Relaxed structures from a DFT study of interstitial H in amorphous In-Ga-Zn oxide (In:Ga:Zn = 2:3:1)

They can include metastable forms and reference structures, such as a clean host or a free molecule. Learned potentials proposed many of the starting structures, and made any amorphous part.

A periodic cell (Ga36HIn24O102Zn12, charge -1), relaxed in r2SCAN:
175
Lattice="12.9229 0 0 0 12.9229 0 0 0 12.9229" pbc="T T T"
O 3.566 2.292 0.137
Zn 12.572 3.447 0.064
O 7.431 8.419 0.07
Ga 2.882 4.023 0.178
O 1.187 4.578 0.479
O 8.681 2.684 0.637
Zn 5.864 4.629 0.591
O 1.664 7.809 0.554
Zn 1.199 11.352 0.602
Ga 9.503 4.318 0.761
O 8.129 5.592 0.819
Ga 12.212 8.779 0.945
Zn 10.488 11.531 0.92
O 6.34 1.142 1.149
O 4.467 8.341 1.143
O 10.505 9.561 1.105
O 11.705 2.119 1.227
Ga 2.838 9.102 1.216
O 5.745 10.974 1.157
O 3.851 12.675 1.235
O 1.167 0.252 1.269
Ga 7.121 12.28 1.339
Ga 2.745 1.159 1.434
O 3.949 4.87 1.453
O 8.919 12.742 1.635
In 1.022 6.173 1.795
O 12.096 7.158 1.831
In 6.346 9.038 1.759
O 0.223 10.142 1.814
Ga 7.391 2.455 1.898
Zn 4.319 6.681 1.991
Ga 12.554 0.735 2.069
O 6.291 3.868 2.279
O 8.122 9.875 2.543
O 2.608 2.55 2.636
O 9.878 4.365 2.623
O 2.956 10.289 2.636
O 11.442 12.275 2.605
Zn 7.739 5.949 2.731
Ga 9.676 8.983 2.697
O 12.783 4.497 2.822
O 6.222 7.158 2.783
Zn 11.355 3.033 2.869
In 4.591 11.584 2.965
O 2.532 6.87 3.088
In 4.252 3.72 3.258
In 11.1 6.026 3.288
O 9.331 7.214 3.334
O 6.697 12.316 3.287
Ga 12.495 10.577 3.549
In 9.614 0.182 3.555
O 0.233 1.734 3.565
O 8.026 1.934 3.564
Ga 1.117 3.395 3.659
O 10.933 9.607 3.928
O 5.7 9.843 3.924
Zn 2.484 9.46 4.242
Zn 7.494 10.659 4.215
O 4.317 0.316 4.29
O 10.576 1.912 4.422
O 2.496 4.327 4.488
O 4.749 5.729 4.492
In 6.339 1.003 4.574
O 7.573 5.191 4.643
In 5.514 7.895 4.628
O 0.628 9.324 4.573
In 8.999 3.42 4.732
O 5.483 2.967 4.793
Ga 2.947 6.214 4.77
O 12.43 6.253 4.829
O 12.778 11.958 4.839
O 9.132 11.573 4.917
O 10.147 5.127 5.262
O 3.561 8.181 5.328
Ga 5.978 4.623 5.446
In 12.499 1.252 5.467
O 0.099 3.479 5.583
In 8.693 6.755 5.616
O 8.595 8.847 5.626
H 8.134 0.65 5.686
In 0.311 7.737 5.934
O 2.777 10.739 5.868
In 10.422 9.874 5.953
In 3.654 0.957 6.111
Ga 11.834 4.921 6.111
Ga 1.2 11.618 6.058
O 1.537 0.561 6.336
O 2.059 6.181 6.38
O 6.5 7.637 6.444
O 5.918 0.738 6.66
O 8.03 3.202 6.67
Ga 8.591 12.294 6.664
O 3.441 2.859 6.846
In 1.767 4.074 6.758
Ga 3.323 9.248 6.929
O 7.075 11.038 6.93
O 11.829 8.781 7.033
O 5.547 5.038 7.147
Ga 7.455 9.162 7.235
O 11.722 1.102 7.387
O 10.89 3.795 7.42
O 12.65 5.949 7.428
O 10.105 11.403 7.364
O 1.609 8.568 7.486
O 8.716 6.042 7.638
O 0.171 11.187 7.551
Ga 7.114 1.816 7.673
Ga 5.463 11.86 7.703
Ga 9.135 4.246 7.804
O 4.66 10.138 7.924
Ga 5.664 6.674 8.003
O 3.729 12.832 7.966
O 8.554 0.725 8.089
O 3.981 7.586 8.111
O 9.012 9.074 8.238
O 0.881 2.758 8.315
Ga 2.268 6.785 8.269
Ga 12.042 12.479 8.331
Zn 1.915 1.059 8.352
Ga 0.091 9.512 8.401
Ga 11.964 2.728 8.49
In 4.408 3.709 8.52
O 2.564 4.903 8.665
O 6.236 2.755 8.964
O 6.62 8.024 8.968
Ga 9.799 10.623 9.119
Ga 12.386 6.068 9.226
O 5.991 12.729 9.24
In 8.81 7.301 9.399
O 0.623 0.053 9.471
O 11.486 9.79 9.544
Ga 9.601 0.889 9.628
O 3.325 2.107 9.65
O 8.981 3.765 9.568
O 5.357 5.42 9.65
O 1.003 7.026 9.693
In 4.842 9.023 9.731
O 10.758 12.345 9.655
Ga 4.278 0.472 9.825
O 1.381 9.83 9.828
O 12.385 4.347 9.871
O 10.908 6.894 9.9
O 11.062 2.021 10.001
O 8.235 11.182 9.968
In 1.602 3.579 10.217
In 7.067 4.116 10.378
Ga 1.507 11.56 10.433
Zn 10.585 3.969 10.697
O 3.24 12.089 10.67
Ga 7.147 12.619 10.732
O 3.597 7.718 10.847
Ga 11.118 8.51 10.831
O 8.342 1.131 10.926
O 8.018 5.981 10.858
O 9.311 8.703 11.009
Ga 4.349 6.053 11.102
O 5.652 10.233 11.159
In 12.359 0.649 11.356
O 3.117 4.695 11.401
In 1.606 8.358 11.373
O 5.365 0.386 11.521
O 0.621 2.379 11.643
In 7.75 9.95 11.639
O 0.399 11.794 11.847
O 12.455 8.53 12.049
O 6.09 3.358 12.051
O 5.624 6.189 12.44
Ga 7.427 6.722 12.409
In 4.387 11.445 12.408
O 10.873 4.404 12.52
O 7.638 11.89 12.45
O 10.805 12.892 12.527
Ga 5.327 1.801 12.641
O 2.62 10.209 12.65
Zn 9.225 0.976 12.764

A periodic cell (Ga36HIn24O102Zn12, charge -1), relaxed in HSE06:
175
Lattice="12.9229 0 0 0 12.9229 0 0 0 12.9229" pbc="T T T"
O 3.576 2.302 0.131
Zn 12.577 3.478 0.067
O 7.404 8.413 0.061
Ga 2.886 4.032 0.18
O 1.199 4.596 0.495
O 1.67 7.828 0.539
Zn 5.87 4.618 0.581
Zn 1.22 11.368 0.622
O 8.695 2.684 0.665
Ga 9.496 4.325 0.768
O 8.111 5.59 0.822
Ga 12.209 8.793 0.94
Zn 10.512 11.565 0.93
O 6.358 1.138 1.113
O 10.511 9.581 1.109
O 4.468 8.328 1.159
Ga 2.855 9.11 1.2
O 5.74 10.974 1.155
O 3.858 12.682 1.227
O 1.182 0.265 1.299
O 11.753 2.143 1.251
Ga 7.114 12.282 1.321
Ga 2.76 1.169 1.426
O 3.956 4.874 1.448
O 8.911 12.741 1.638
In 6.336 9.04 1.749
In 1.03 6.196 1.783
O 12.113 7.171 1.83
O 0.209 10.16 1.812
Ga 7.388 2.44 1.9
Zn 4.321 6.677 2.025
Ga 12.577 0.758 2.101
O 6.257 3.821 2.261
O 8.11 9.854 2.54
O 2.62 2.563 2.621
O 9.901 4.395 2.616
O 2.964 10.283 2.635
O 11.439 12.32 2.614
Zn 7.778 6.016 2.735
Ga 9.681 9.001 2.693
O 12.806 4.521 2.843
O 6.23 7.184 2.806
Zn 11.367 3.06 2.878
In 4.582 11.594 2.95
O 2.525 6.852 3.089
In 4.257 3.72 3.245
In 11.117 6.041 3.281
O 9.364 7.228 3.318
O 6.666 12.347 3.263
In 9.617 0.193 3.55
O 0.259 1.749 3.596
O 8.02 1.938 3.574
Ga 1.137 3.407 3.65
Ga 12.519 10.557 3.562
O 10.925 9.645 3.926
O 5.686 9.86 3.917
Zn 2.487 9.464 4.25
Zn 7.467 10.704 4.165
O 4.315 0.306 4.305
O 10.579 1.917 4.411
O 2.512 4.315 4.496
O 4.746 5.741 4.474
O 0.629 9.272 4.544
In 6.327 1.013 4.574
O 7.577 5.196 4.64
In 5.514 7.924 4.633
In 8.999 3.41 4.74
O 5.481 2.979 4.783
Ga 2.947 6.209 4.771
O 12.818 11.95 4.825
O 12.38 6.275 4.855
O 9.096 11.588 4.891
O 10.137 5.106 5.274
O 3.564 8.173 5.332
Ga 5.97 4.64 5.424
In 12.515 1.268 5.476
O 0.1 3.494 5.606
In 8.709 6.717 5.641
H 8.134 0.662 5.688
O 8.627 8.787 5.655
In 0.298 7.74 5.944
In 10.408 9.868 5.935
O 2.753 10.711 5.888
In 3.665 0.946 6.119
Ga 11.83 4.928 6.124
Ga 1.206 11.63 6.076
O 1.548 0.562 6.351
O 2.04 6.172 6.37
O 6.479 7.654 6.445
O 5.93 0.741 6.651
O 8.057 3.192 6.671
Ga 8.558 12.28 6.654
In 1.777 4.064 6.752
O 3.432 2.839 6.852
Ga 3.309 9.223 6.945
O 7.051 11.013 6.927
O 11.831 8.816 7.014
O 5.54 5.042 7.128
Ga 7.462 9.143 7.223
O 10.044 11.362 7.335
O 11.747 1.106 7.383
O 10.895 3.803 7.438
O 12.633 5.972 7.437
O 1.589 8.556 7.5
O 0.169 11.203 7.563
Ga 7.125 1.813 7.659
O 8.715 6.029 7.652
Ga 5.455 11.828 7.718
Ga 9.139 4.237 7.814
Ga 5.639 6.67 7.992
O 4.633 10.118 7.951
O 3.753 12.817 7.953
O 8.551 0.713 8.086
O 3.956 7.569 8.106
O 0.883 2.767 8.325
Ga 2.249 6.768 8.262
O 8.972 9.052 8.274
Zn 1.932 1.078 8.361
Ga 0.071 9.526 8.401
Ga 12.088 12.513 8.359
Ga 11.971 2.737 8.497
In 4.412 3.699 8.501
O 2.564 4.889 8.649
O 6.242 2.764 8.937
O 6.59 7.985 8.979
Ga 9.793 10.616 9.094
Ga 12.377 6.066 9.232
O 5.993 12.705 9.244
In 8.796 7.285 9.413
O 0.645 0.064 9.493
O 11.46 9.766 9.539
Ga 9.609 0.867 9.618
O 3.339 2.094 9.635
O 8.97 3.766 9.576
O 5.335 5.395 9.639
O 10.759 12.327 9.611
O 1.007 6.998 9.706
In 4.849 9.002 9.739
Ga 4.287 0.459 9.819
O 1.343 9.831 9.85
O 12.382 4.345 9.869
O 10.899 6.886 9.904
O 11.069 2.003 9.99
O 8.252 11.169 9.982
In 1.606 3.588 10.208
In 7.051 4.119 10.36
Ga 1.516 11.557 10.454
Zn 10.582 3.959 10.695
O 3.25 12.078 10.661
Ga 7.158 12.601 10.728
O 3.59 7.713 10.84
Ga 11.099 8.499 10.836
O 8.358 1.101 10.92
O 7.995 5.974 10.855
O 9.295 8.664 11.037
Ga 4.339 6.043 11.09
O 5.652 10.217 11.156
In 12.387 0.676 11.383
O 3.1 4.693 11.398
In 1.593 8.339 11.361
O 5.365 0.384 11.511
O 0.625 2.407 11.636
In 7.748 9.936 11.633
O 0.425 11.833 11.866
O 6.106 3.35 12.034
O 12.443 8.527 12.047
O 5.615 6.175 12.422
Ga 7.41 6.717 12.404
In 4.402 11.446 12.397
O 7.628 11.866 12.444
O 10.857 4.399 12.52
O 10.821 12.921 12.518
Ga 5.333 1.803 12.624
O 2.639 10.232 12.657
Zn 9.224 0.982 12.76

A periodic cell (Ga36HIn24O102Zn12, charge -1), relaxed in r2SCAN:
175
Lattice="12.9229 0 0 0 12.9229 0 0 0 12.9229" pbc="T T T"
Zn 12.563 3.458 0.066
O 7.398 8.412 0.076
O 3.6 2.304 0.152
Ga 2.874 4.017 0.172
O 1.18 4.592 0.431
O 1.675 7.774 0.516
Zn 5.872 4.619 0.607
Zn 1.163 11.367 0.592
O 8.705 2.716 0.667
Ga 9.471 4.38 0.746
O 8.046 5.593 0.822
Zn 10.523 11.53 0.81
Ga 12.218 8.749 0.918
O 6.429 1.112 1.111
O 4.404 8.381 1.145
O 10.526 9.567 1.076
O 5.737 10.979 1.107
O 1.151 0.308 1.169
O 11.686 2.131 1.234
Ga 2.759 9.131 1.214
O 3.847 12.69 1.196
Ga 7.179 12.232 1.336
Ga 2.737 1.17 1.406
O 3.913 4.885 1.451
In 6.292 9.056 1.739
O 8.986 12.659 1.651
In 1.02 6.159 1.783
O 12.093 7.144 1.809
O 0.341 10.017 1.776
Ga 7.425 2.432 1.926
Zn 4.273 6.702 1.945
Ga 12.561 0.746 2.058
O 6.201 3.757 2.259
O 11.657 12.1 2.415
O 8.066 9.935 2.53
O 9.841 4.51 2.6
O 2.92 10.32 2.645
O 2.582 2.515 2.658
Zn 7.809 6.16 2.699
Ga 9.649 9.09 2.661
Zn 11.325 3.142 2.794
O 12.803 4.499 2.788
O 6.186 7.188 2.76
In 4.571 11.589 2.904
O 2.502 6.898 3.08
In 4.223 3.708 3.237
O 6.629 12.326 3.215
In 11.095 6.113 3.311
O 9.352 7.335 3.295
Ga 12.531 10.582 3.478
O 0.195 1.717 3.577
O 8.054 2.032 3.627
In 9.818 12.827 3.601
Ga 1.084 3.393 3.687
O 5.626 9.835 3.904
O 10.818 9.867 3.92
Zn 2.454 9.437 4.231
Zn 7.364 10.667 4.22
O 4.339 0.334 4.258
In 6.349 1.056 4.444
H 10.373 1.743 4.533
O 2.5 4.328 4.468
O 4.713 5.756 4.471
O 0.578 9.285 4.53
O 10.712 2.673 4.645
O 7.494 5.34 4.628
In 5.484 7.887 4.624
In 8.87 3.696 4.651
O 5.446 2.977 4.829
Ga 2.906 6.221 4.753
O 12.522 6.201 4.778
O 12.872 11.951 4.782
O 8.743 11.68 5.094
O 10.13 5.338 5.302
O 3.527 8.166 5.333
Ga 5.919 4.663 5.423
In 12.527 1.184 5.472
O 0.164 3.474 5.592
In 8.655 6.824 5.703
O 8.525 8.878 5.667
In 0.251 7.73 5.931
O 2.76 10.691 5.886
In 3.551 0.946 5.987
In 10.335 9.92 5.971
Ga 11.845 4.91 6.073
Ga 1.189 11.559 6.068
O 1.531 0.511 6.408
O 6.766 0.58 6.43
O 2.053 6.161 6.384
O 6.453 7.601 6.457
O 8.091 3.32 6.644
In 1.799 4.07 6.747
O 3.423 2.793 6.848
Ga 8.337 12.239 6.844
O 11.773 8.81 6.997
Ga 3.261 9.184 6.95
O 5.498 5.011 7.136
O 6.939 10.883 7.116
Ga 7.414 9.072 7.337
O 11.76 1.116 7.395
O 10.93 3.848 7.427
O 12.609 5.996 7.397
O 9.969 11.382 7.39
O 1.543 8.532 7.483
O 0.129 11.171 7.547
Ga 7.305 1.911 7.626
O 8.655 6.059 7.695
Ga 9.189 4.303 7.808
Ga 5.403 11.672 7.841
O 4.007 12.914 7.777
Ga 5.624 6.635 8.008
O 8.707 0.784 8.07
O 3.943 7.533 8.113
O 4.456 10.087 8.074
O 0.889 2.787 8.328
Ga 2.239 6.744 8.261
O 8.998 9.012 8.293
Zn 1.958 1.132 8.372
Ga 0.053 9.496 8.396
Ga 12.114 12.519 8.362
Ga 11.973 2.742 8.481
In 4.424 3.663 8.502
O 2.585 4.874 8.661
O 6.269 2.702 8.9
O 6.576 7.996 8.978
Ga 9.818 10.597 9.114
Ga 12.358 6.067 9.196
O 6.051 12.685 9.247
O 0.706 0.058 9.459
In 8.792 7.262 9.457
O 3.359 2.055 9.607
O 9.001 3.761 9.556
O 5.365 5.37 9.646
O 11.471 9.736 9.551
Ga 9.669 0.855 9.664
O 0.994 6.977 9.692
O 10.827 12.316 9.654
Ga 4.372 0.49 9.815
In 4.797 8.951 9.794
O 1.369 9.805 9.816
O 12.38 4.357 9.868
O 10.885 6.851 9.917
O 11.107 2.021 10.005
O 8.285 11.181 9.983
In 1.566 3.641 10.218
In 7.081 4.063 10.362
Ga 1.555 11.533 10.418
O 3.306 12.057 10.559
Zn 10.591 3.959 10.704
Ga 11.095 8.468 10.842
Ga 7.198 12.621 10.753
O 8.385 1.135 10.934
O 7.986 5.942 10.885
O 3.565 7.649 10.857
Ga 4.342 5.996 11.093
O 9.296 8.644 11.07
O 5.659 10.201 11.15
In 12.423 0.667 11.36
O 3.121 4.642 11.38
In 1.587 8.324 11.358
O 5.387 0.396 11.516
O 0.648 2.404 11.647
In 7.749 9.933 11.634
O 0.419 11.786 11.807
O 6.097 3.354 12.04
O 12.449 8.494 12.029
Ga 7.366 6.722 12.402
In 4.392 11.438 12.376
O 7.667 11.862 12.443
O 10.82 0.012 12.468
O 10.858 4.422 12.52
O 5.573 6.182 12.458
O 2.611 10.229 12.623
Ga 5.362 1.794 12.668
Zn 9.269 1.019 12.818

A periodic cell (Ga36HIn24O102Zn12, charge -1), relaxed in HSE06:
175
Lattice="12.9229 0 0 0 12.9229 0 0 0 12.9229" pbc="T T T"
Zn 12.57 3.481 0.069
O 7.37 8.404 0.072
O 3.622 2.316 0.151
Ga 2.878 4.022 0.169
O 1.191 4.611 0.431
O 1.683 7.788 0.499
Zn 5.869 4.604 0.588
Zn 1.183 11.386 0.61
O 8.726 2.722 0.699
Ga 9.46 4.399 0.739
O 8.022 5.593 0.812
Zn 10.555 11.581 0.832
Ga 12.223 8.758 0.908
O 6.473 1.105 1.08
O 10.546 9.6 1.071
O 5.745 10.986 1.114
O 1.177 0.328 1.182
O 4.405 8.372 1.159
Ga 2.773 9.139 1.202
O 3.869 12.705 1.204
O 11.738 2.148 1.26
Ga 2.761 1.185 1.407
O 3.918 4.889 1.442
Ga 7.206 12.228 1.352
In 6.281 9.062 1.736
O 9.009 12.669 1.704
In 1.021 6.17 1.775
O 12.106 7.154 1.799
O 0.347 10.016 1.769
Ga 7.428 2.425 1.932
Zn 4.269 6.7 1.976
Ga 12.604 0.77 2.091
O 6.168 3.714 2.231
O 11.705 12.118 2.421
O 8.057 9.947 2.505
O 2.587 2.529 2.648
O 9.85 4.57 2.577
Ga 9.651 9.127 2.639
Zn 7.837 6.215 2.688
O 2.939 10.31 2.651
Zn 11.328 3.201 2.771
O 12.832 4.519 2.799
O 6.196 7.213 2.779
In 4.571 11.598 2.898
O 2.493 6.877 3.079
In 4.215 3.706 3.221
O 9.373 7.375 3.248
O 6.606 12.357 3.208
In 11.09 6.155 3.304
Ga 12.548 10.56 3.472
O 0.239 1.711 3.62
O 8.031 2.061 3.644
In 9.887 12.845 3.649
Ga 1.075 3.404 3.722
O 5.627 9.846 3.903
O 10.813 9.898 3.911
Zn 2.452 9.435 4.24
Zn 7.355 10.709 4.178
O 4.343 0.324 4.284
In 6.338 1.075 4.449
H 10.423 1.829 4.544
O 2.515 4.317 4.479
O 4.706 5.775 4.453
O 0.576 9.233 4.498
O 10.703 2.77 4.599
O 7.487 5.351 4.631
In 5.48 7.909 4.626
In 8.855 3.719 4.653
O 5.439 2.995 4.81
Ga 2.899 6.214 4.754
O 12.48 6.225 4.782
O 12.92 11.9 4.785
O 8.734 11.691 5.076
O 10.106 5.362 5.312
O 3.529 8.153 5.336
In 12.48 1.073 5.435
Ga 5.897 4.681 5.401
O 0.161 3.503 5.602
O 8.546 8.835 5.697
In 8.633 6.798 5.752
In 0.229 7.734 5.935
In 10.321 9.916 5.948
O 2.75 10.65 5.911
In 3.535 0.914 5.998
Ga 11.834 4.918 6.065
Ga 1.205 11.545 6.104
O 1.527 0.487 6.421
O 6.791 0.595 6.412
O 2.026 6.147 6.375
O 6.441 7.604 6.452
O 8.117 3.318 6.645
In 1.803 4.049 6.737
O 3.411 2.762 6.846
Ga 8.314 12.231 6.827
O 11.77 8.847 6.975
Ga 3.252 9.146 6.97
O 5.479 5.011 7.118
O 6.919 10.868 7.111
Ga 7.407 9.061 7.34
O 11.786 1.1 7.382
O 10.931 3.853 7.43
O 12.57 6.026 7.392
O 9.912 11.341 7.373
O 1.519 8.519 7.495
Ga 7.327 1.912 7.616
O 0.133 11.176 7.571
O 8.643 6.045 7.724
Ga 9.194 4.296 7.82
O 4.026 12.885 7.766
Ga 5.391 11.631 7.866
Ga 5.594 6.629 7.998
O 8.705 0.767 8.071
O 3.914 7.513 8.101
O 4.438 10.057 8.104
Ga 2.217 6.721 8.245
O 0.887 2.788 8.338
O 8.959 8.992 8.332
Zn 1.96 1.142 8.385
Ga 0.035 9.499 8.4
Ga 12.146 12.534 8.391
Ga 11.975 2.727 8.451
In 4.422 3.642 8.48
O 2.582 4.853 8.641
O 6.278 2.714 8.87
O 6.541 7.977 8.971
Ga 9.806 10.585 9.1
Ga 12.341 6.067 9.188
O 6.048 12.651 9.261
O 0.719 0.058 9.484
In 8.783 7.252 9.474
O 11.446 9.711 9.546
O 3.387 2.035 9.59
O 8.989 3.762 9.564
O 5.341 5.349 9.629
O 10.82 12.293 9.622
Ga 9.675 0.831 9.657
O 0.994 6.944 9.693
Ga 4.379 0.47 9.816
In 4.809 8.941 9.818
O 1.337 9.799 9.843
O 12.377 4.363 9.856
O 10.874 6.848 9.919
O 11.115 2.001 9.975
O 8.295 11.163 10.008
In 1.543 3.668 10.207
In 7.065 4.069 10.34
Ga 1.562 11.522 10.445
O 3.312 12.046 10.565
Zn 10.599 3.935 10.692
O 3.56 7.644 10.844
Ga 11.079 8.458 10.848
Ga 7.206 12.598 10.762
O 8.396 1.105 10.928
O 7.95 5.944 10.875
Ga 4.326 5.983 11.074
O 9.285 8.616 11.099
O 5.669 10.192 11.164
In 1.571 8.291 11.344
In 12.446 0.688 11.38
O 3.098 4.64 11.371
O 5.394 0.386 11.518
O 0.642 2.428 11.632
In 7.76 9.926 11.653
O 0.431 11.812 11.826
O 6.119 3.341 12.02
O 12.441 8.481 12.023
O 5.557 6.165 12.433
Ga 7.339 6.719 12.396
In 4.412 11.444 12.384
O 10.831 0.048 12.457
O 10.843 4.409 12.512
O 7.691 11.848 12.461
O 2.635 10.261 12.64
Ga 5.38 1.789 12.662
Zn 9.259 1.025 12.815

A periodic cell (Ga36HIn24O102Zn12, charge -1), relaxed in r2SCAN:
175
Lattice="12.9229 0 0 0 12.9229 0 0 0 12.9229" pbc="T T T"
Zn 12.569 3.488 0.099
O 7.437 8.435 0.071
O 3.565 2.378 0.204
Ga 2.863 4.112 0.272
Zn 6.216 4.528 0.472
O 1.142 4.633 0.517
O 8.624 2.728 0.633
O 1.735 7.783 0.566
Zn 1.237 11.351 0.717
Ga 9.513 4.326 0.789
O 8.051 5.539 0.825
Zn 10.462 11.61 0.862
O 6.336 1.128 1.024
Ga 12.205 8.819 0.966
O 10.514 9.656 1.06
O 5.69 10.996 1.066
O 4.538 8.39 1.175
Ga 2.898 9.085 1.171
Ga 7.083 12.281 1.241
O 3.752 12.683 1.187
O 1.109 0.295 1.287
O 11.648 2.177 1.261
Ga 2.698 1.204 1.444
O 3.653 5.092 1.647
Zn 4.782 6.597 1.558
O 8.867 12.82 1.572
In 6.398 9.143 1.78
Ga 7.326 2.402 1.878
In 1.105 6.212 1.88
O 12.169 7.221 1.872
O 0.153 10.18 1.909
Ga 12.513 0.796 2.105
O 6.104 3.747 2.166
O 8.144 10.076 2.532
O 9.874 4.46 2.619
Ga 9.688 9.133 2.65
O 2.861 10.283 2.585
O 11.355 12.336 2.594
O 2.57 2.576 2.667
O 6.349 7.206 2.739
Zn 7.925 6.086 2.802
Zn 11.369 3.127 2.919
O 12.784 4.576 2.916
In 4.482 11.593 2.909
O 9.425 7.344 3.075
O 6.524 12.384 3.122
In 4.212 3.763 3.252
In 11.136 6.115 3.313
In 9.577 0.309 3.489
O 7.965 1.954 3.547
O 2.079 7.186 3.472
O 0.203 1.79 3.574
Ga 12.354 10.677 3.615
Ga 1.112 3.437 3.724
O 5.638 9.869 3.805
Zn 2.376 9.241 4.081
O 10.766 9.778 4.062
O 4.261 0.357 4.241
Zn 7.364 10.899 4.163
O 10.566 1.955 4.408
In 6.291 0.997 4.52
O 2.509 4.409 4.484
O 4.78 5.82 4.457
In 5.544 7.928 4.59
In 8.962 3.398 4.724
O 7.638 5.19 4.662
O 5.489 3.01 4.771
Ga 2.984 6.256 4.779
O 0.602 9.604 4.808
O 12.735 12.092 4.794
H 8.221 8.776 4.891
O 12.297 6.352 4.985
O 8.401 12.506 5.058
O 10.225 4.942 5.258
O 3.621 8.265 5.34
Ga 5.997 4.676 5.397
O 8.165 9.569 5.441
In 12.504 1.251 5.482
O 0.155 3.458 5.595
O 2.842 10.887 5.798
In 8.955 6.622 5.852
In 0.499 7.744 5.9
Ga 1.12 11.467 5.946
In 3.527 0.895 6.045
Ga 11.866 4.861 6.138
In 10.33 9.214 6.169
O 1.477 0.484 6.38
O 2.148 6.228 6.424
O 6.515 7.677 6.446
O 6.056 0.64 6.577
O 8.083 3.06 6.669
O 3.374 2.813 6.829
Ga 3.334 9.41 6.827
Ga 8.573 12.095 6.837
In 1.738 4.129 6.853
O 5.534 5.034 7.11
O 11.998 8.505 7.203
O 7.036 11.018 7.193
O 10.085 11.115 7.178
O 11.75 1.084 7.418
Ga 7.297 9.156 7.374
O 10.926 3.759 7.507
O 12.874 5.634 7.492
O 1.738 8.622 7.488
O 0.176 11.105 7.533
Ga 7.12 1.725 7.666
Ga 5.434 11.887 7.732
O 8.558 5.8 7.811
Ga 9.15 4.054 7.862
O 4.632 10.16 7.934
O 8.611 0.65 8.011
Ga 5.714 6.648 7.995
O 3.783 12.907 7.955
O 9.029 8.918 8.089
O 4.068 7.543 8.193
Zn 1.933 1.029 8.343
Ga 2.356 6.806 8.289
Ga 12.166 12.463 8.325
O 0.925 2.725 8.389
Ga 0.164 9.45 8.444
Ga 12.019 2.689 8.546
In 4.422 3.68 8.453
O 2.632 4.903 8.721
O 6.25 2.737 8.894
O 6.651 8.048 8.982
Ga 9.858 10.55 9.04
Ga 12.456 5.99 9.23
O 6.032 12.805 9.225
In 8.836 7.196 9.396
O 0.662 0.017 9.516
O 11.489 9.719 9.548
O 10.752 12.251 9.486
Ga 9.663 0.825 9.597
O 9.018 3.601 9.638
O 3.368 2.134 9.688
O 5.409 5.399 9.665
O 1.025 7.047 9.659
In 4.784 8.987 9.712
Ga 4.3 0.505 9.836
O 10.952 6.824 9.86
O 1.39 9.8 9.885
O 8.277 11.097 9.887
O 11.128 1.933 10.038
O 12.435 4.303 9.973
In 1.669 3.552 10.275
In 7.093 4.086 10.297
Ga 1.522 11.521 10.503
O 3.256 12.075 10.619
Zn 10.624 3.902 10.729
Ga 7.176 12.569 10.696
Ga 11.133 8.433 10.825
O 8.38 1.062 10.868
O 8.006 5.939 10.897
O 3.617 7.681 10.915
O 9.307 8.601 10.97
Ga 4.372 6.01 11.101
O 5.649 10.229 11.079
In 12.453 0.672 11.435
In 1.608 8.303 11.401
O 5.343 0.381 11.51
O 3.124 4.707 11.471
In 7.738 9.889 11.548
O 0.686 2.385 11.735
O 6.079 3.324 11.93
O 0.434 11.789 11.926
O 12.452 8.493 12.072
Ga 7.452 6.744 12.42
In 4.374 11.442 12.354
O 7.65 11.819 12.382
O 10.792 0.022 12.457
O 10.86 4.42 12.531
O 5.604 6.164 12.543
Ga 5.265 1.821 12.598
O 2.614 10.203 12.628
Zn 9.226 1.052 12.729
